Relaxed structures from a DFT study of HCOOH adsorbed on amorphous SiO2 with 4.1 Si-CH3 per nm²

They can include metastable forms and reference structures, such as a clean host or a free molecule. Learned potentials proposed many of the starting structures, and made any amorphous part.

A slab (C7H26O56Si29), relaxed in r2SCAN+rVV10 with the first 34 atoms held:
118
Lattice="12.0481 0 0 -0.1842 12.0409 0 0 0 28" pbc="T T F"
H 6.495 8.504 5
H 1.397 2.37 5.221
H 5.891 4.253 5.189
H 11.44 11.547 5.236
O 0.269 11.591 5.618
O 0.771 2.226 5.933
O 8.161 3.645 6.092
H 10.633 4.226 6.212
Si 6.606 3.958 6.436
Si 6.571 8.685 6.449
Si 0.771 0.764 6.654
O 7.192 10.182 6.744
H 2.94 4.14 6.884
Si 9.444 3.98 7.027
O 5.941 2.668 7.147
O 7.549 7.546 7.092
O 5.076 8.57 7.086
O 2.237 0.405 7.21
O 6.488 5.182 7.481
O 9.145 0.083 7.704
O 11.695 0.874 7.784
O 9.067 5.368 7.81
O 3.884 10.753 7.875
O 9.703 2.679 7.951
Si 7.654 6.183 7.968
Si 7.948 10.878 8
Si 3.326 0.06 8.346
Si 10.2 1.178 8.301
Si 4.285 9.267 8.312
O 8.806 9.659 8.647
O 2.967 8.441 8.835
O 6.863 11.426 9.101
O 5.329 9.28 9.562
O 2.308 11.819 9.685
Si 2.998 4.306 8.33
O 3.002 5.901 8.484
O 4.469 1.162 8.66
Si 5.357 2.516 8.665
O 4.371 3.746 8.957
O 1.779 3.638 9.169
O 7.332 6.452 9.532
Si 2.836 7.033 9.592
O 6.515 2.614 9.809
O 10.328 1.085 9.901
Si 9.222 9.488 10.205
O 1.409 6.816 10.327
O 10.698 10.056 10.441
O 11.705 3.267 10.569
O 4.137 7.03 10.598
Si 1.273 3.346 10.682
O 9.041 7.977 10.718
Si 7.105 11.46 10.711
O 9.012 3.147 10.812
Si 10.433 2.337 10.929
Si 4.979 8.414 10.922
Si 7.569 2.411 11.025
Si 7.706 7.087 10.97
Si 2.024 0.329 11.128
O 7.924 0.842 11.07
O 8.198 10.355 11.093
O 1.979 1.966 11.213
O 0.334 11.873 11.351
O 6.413 7.952 11.513
H 4.583 5.367 11.638
O 1.628 4.606 11.678
Si 11.454 10.626 11.749
O 5.88 11.223 11.739
O 4.651 4.398 11.75
Si 1.151 6.17 11.804
O 3.961 9.263 11.841
O 8.052 6.004 12.095
O 0.335 9.382 12.193
O 2.793 11.68 12.248
O 10.724 1.786 12.406
O 11.704 6.226 12.432
O 7.064 2.725 12.541
O 1.944 7.223 12.775
Si 3.38 10.321 12.933
O 10.411 11.211 12.863
C 4.332 4.058 12.998
H 4.332 2.963 13.095
H 10.383 4.332 13.175
H 8.903 3.468 13.302
Si 1.162 8.565 13.322
Si 5.997 11.198 13.402
Si 10.322 0.668 13.51
Si 8.565 5.863 13.652
H 7.109 9.083 13.699
H 8.318 10.356 13.708
C 9.468 4.257 13.764
O 6.207 0.682 13.918
O 8.762 0.977 13.87
Si 7.353 1.816 13.903
O 4.079 4.824 13.891
O 2.267 9.596 13.863
O 4.567 10.668 13.941
Si 11.328 6.661 14.003
O 9.737 6.971 14.009
C 7.316 10.098 14.04
O 0.062 8.056 14.385
H 6.286 5.527 14.565
H 6.814 7.196 14.695
H 0.373 0.733 14.762
H 9.737 3.972 14.779
H 11.974 4.393 14.829
C 7.144 6.16 14.788
C 11.363 0.839 15.012
H 7.288 10.102 15.133
C -0.057 5.415 15.2
H 6.105 3.224 15.436
H 0.983 5.677 15.407
H 11.222 1.813 15.485
C 7.098 2.769 15.452
H 11.117 0.067 15.744
H 7.824 3.546 15.665
H 7.431 6.003 15.83
H 11.452 5.446 16.15
H 7.112 2.051 16.276

A slab (C7H26O56Si29), relaxed in r2SCAN+rVV10 with the first 34 atoms held:
118
Lattice="12.0481 0 0 -0.1842 12.0409 0 0 0 28" pbc="T T F"
H 6.495 8.504 5
H 1.397 2.37 5.221
H 5.891 4.253 5.189
H 11.44 11.547 5.236
O 0.269 11.591 5.618
O 0.771 2.226 5.933
O 8.161 3.645 6.092
H 10.633 4.226 6.212
Si 6.606 3.958 6.436
Si 6.571 8.685 6.449
Si 0.771 0.764 6.654
O 7.192 10.182 6.744
H 2.94 4.14 6.884
Si 9.444 3.98 7.027
O 5.941 2.668 7.147
O 7.549 7.546 7.092
O 5.076 8.57 7.086
O 2.237 0.405 7.21
O 6.488 5.182 7.481
O 9.145 0.083 7.704
O 11.695 0.874 7.784
O 9.067 5.368 7.81
O 3.884 10.753 7.875
O 9.703 2.679 7.951
Si 7.654 6.183 7.968
Si 7.948 10.878 8
Si 3.326 0.06 8.346
Si 10.2 1.178 8.301
Si 4.285 9.267 8.312
O 8.806 9.659 8.647
O 2.967 8.441 8.835
O 6.863 11.426 9.101
O 5.329 9.28 9.562
O 2.308 11.819 9.685
Si 2.997 4.31 8.333
O 3.014 5.905 8.468
O 4.472 1.161 8.658
Si 5.356 2.517 8.665
O 4.355 3.734 8.99
O 1.763 3.664 9.171
O 7.332 6.457 9.527
Si 2.858 7.028 9.588
O 6.518 2.632 9.805
O 10.345 1.095 9.901
Si 9.224 9.49 10.205
O 1.426 6.793 10.322
O 10.702 10.056 10.44
O 11.713 3.282 10.612
O 4.146 7.031 10.587
Si 1.281 3.34 10.684
O 9.046 7.978 10.716
Si 7.106 11.461 10.711
O 9.023 3.146 10.818
Si 10.442 2.333 10.946
Si 4.986 8.399 10.918
Si 7.574 2.416 11.018
Si 7.711 7.088 10.964
Si 2.027 0.322 11.13
O 7.925 0.848 11.051
O 8.201 10.359 11.093
O 1.994 1.959 11.181
O 0.34 11.865 11.36
O 6.428 7.958 11.514
O 1.7 4.592 11.695
O 5.885 11.232 11.745
Si 1.177 6.16 11.798
Si 11.454 10.619 11.754
O 3.979 9.254 11.852
O 8.075 5.987 12.066
O 0.334 9.366 12.192
O 2.801 11.672 12.245
O 10.725 1.765 12.417
O 11.731 6.19 12.429
O 7.049 2.736 12.523
O 1.96 7.208 12.781
Si 3.383 10.312 12.931
O 10.409 11.196 12.866
H 3.112 3.908 12.961
H 10.406 4.302 13.169
H 8.933 3.428 13.298
Si 1.163 8.553 13.319
O 3.789 3.369 13.416
Si 5.989 11.208 13.406
Si 10.299 0.651 13.518
Si 8.577 5.83 13.62
H 7.082 9.091 13.74
H 8.306 10.348 13.7
O 8.724 0.961 13.822
C 9.486 4.23 13.751
O 6.177 0.696 13.921
Si 7.332 1.823 13.879
O 2.269 9.583 13.859
O 4.56 10.674 13.948
Si 11.337 6.628 13.997
O 9.745 6.938 13.996
C 3.154 2.432 14.124
C 7.307 10.111 14.054
O 1.959 2.342 14.235
H 6.3 5.427 14.43
O 0.069 8.026 14.378
H 3.882 1.751 14.586
H 6.749 7.123 14.591
C 7.112 6.1 14.71
H 9.754 3.959 14.77
H 0.025 4.375 14.796
H 0.279 0.691 14.887
C 11.257 0.795 15.071
H 7.297 10.142 15.147
C -0.067 5.38 15.205
C 7.114 2.761 15.445
H 11.101 1.767 15.543
H 6.12 3.215 15.452
H 0.928 5.705 15.518
H 7.843 3.537 15.65
H 10.946 0.019 15.775
H 7.342 5.95 15.766
H 11.362 5.333 16.103
H 7.147 2.033 16.259

A slab (C7H26O56Si29), relaxed in r2SCAN+rVV10 with the first 34 atoms held:
118
Lattice="12.0481 0 0 -0.1842 12.0409 0 0 0 28" pbc="T T F"
H 6.495 8.504 5
H 1.397 2.37 5.221
H 5.891 4.253 5.189
H 11.44 11.547 5.236
O 0.269 11.591 5.618
O 0.771 2.226 5.933
O 8.161 3.645 6.092
H 10.633 4.226 6.212
Si 6.606 3.958 6.436
Si 6.571 8.685 6.449
Si 0.771 0.764 6.654
O 7.192 10.182 6.744
H 2.94 4.14 6.884
Si 9.444 3.98 7.027
O 5.941 2.668 7.147
O 7.549 7.546 7.092
O 5.076 8.57 7.086
O 2.237 0.405 7.21
O 6.488 5.182 7.481
O 9.145 0.083 7.704
O 11.695 0.874 7.784
O 9.067 5.368 7.81
O 3.884 10.753 7.875
O 9.703 2.679 7.951
Si 7.654 6.183 7.968
Si 7.948 10.878 8
Si 3.326 0.06 8.346
Si 10.2 1.178 8.301
Si 4.285 9.267 8.312
O 8.806 9.659 8.647
O 2.967 8.441 8.835
O 6.863 11.426 9.101
O 5.329 9.28 9.562
O 2.308 11.819 9.685
Si 2.995 4.305 8.334
O 2.987 5.9 8.473
O 4.47 1.165 8.656
Si 5.354 2.519 8.664
O 4.365 3.745 8.985
O 1.779 3.632 9.175
O 7.334 6.45 9.529
Si 2.853 7.028 9.59
O 6.514 2.627 9.806
O 10.329 1.085 9.902
Si 9.22 9.487 10.206
O 1.426 6.81 10.337
O 10.694 10.05 10.459
O 11.712 3.266 10.587
O 4.154 7.023 10.573
Si 1.284 3.333 10.69
O 9.044 7.974 10.715
Si 7.1 11.456 10.711
O 9.015 3.142 10.82
Si 10.438 2.333 10.931
Si 4.986 8.392 10.915
Si 7.567 2.411 11.02
Si 7.71 7.084 10.964
Si 2.03 0.314 11.137
O 7.917 0.843 11.063
O 8.201 10.359 11.096
O 1.982 1.953 11.221
O 0.338 11.852 11.321
O 6.429 7.954 11.512
O 1.654 4.589 11.691
O 5.881 11.219 11.744
Si 1.172 6.153 11.804
Si 11.467 10.618 11.755
O 3.981 9.227 11.865
O 8.074 5.989 12.074
O 0.336 9.365 12.206
O 2.821 11.637 12.212
O 10.728 1.773 12.407
O 11.72 6.205 12.436
O 7.037 2.733 12.526
O 1.954 7.198 12.798
Si 3.389 10.3 12.933
O 10.446 11.211 12.896
H 10.392 4.308 13.168
H 8.91 3.447 13.279
Si 1.169 8.548 13.327
Si 5.991 11.194 13.406
Si 10.283 0.663 13.489
Si 8.573 5.837 13.628
H 7.107 9.084 13.715
H 8.318 10.353 13.71
O 8.733 0.972 13.82
C 9.473 4.232 13.75
O 6.19 0.679 13.921
Si 7.327 1.817 13.881
O 2.273 9.577 13.87
Si 11.331 6.644 13.999
O 9.738 6.947 14.011
C 7.317 10.101 14.048
O 4.569 10.652 13.951
O 1.213 0.848 14.168
H 1.334 1.8 14.266
O 0.068 8.034 14.392
H 6.3 5.435 14.457
H 6.745 7.133 14.598
C 7.112 6.113 14.723
H 9.735 3.934 14.764
O 11.054 0.869 14.905
H 11.936 4.369 14.851
H 7.295 10.114 15.141
H 0.159 11.355 15.086
C 0.324 0.406 15.163
C -0.071 5.396 15.21
H 0.971 5.648 15.42
C 7.113 2.75 15.451
H 6.095 3.142 15.494
H 7.805 3.564 15.631
H 7.351 5.973 15.779
H 11.435 5.447 16.157
H 7.217 2.025 16.262
C 0.72 0.873 16.541
H 0.708 1.965 16.576
H 1.723 0.516 16.777
H 0.018 0.499 17.285
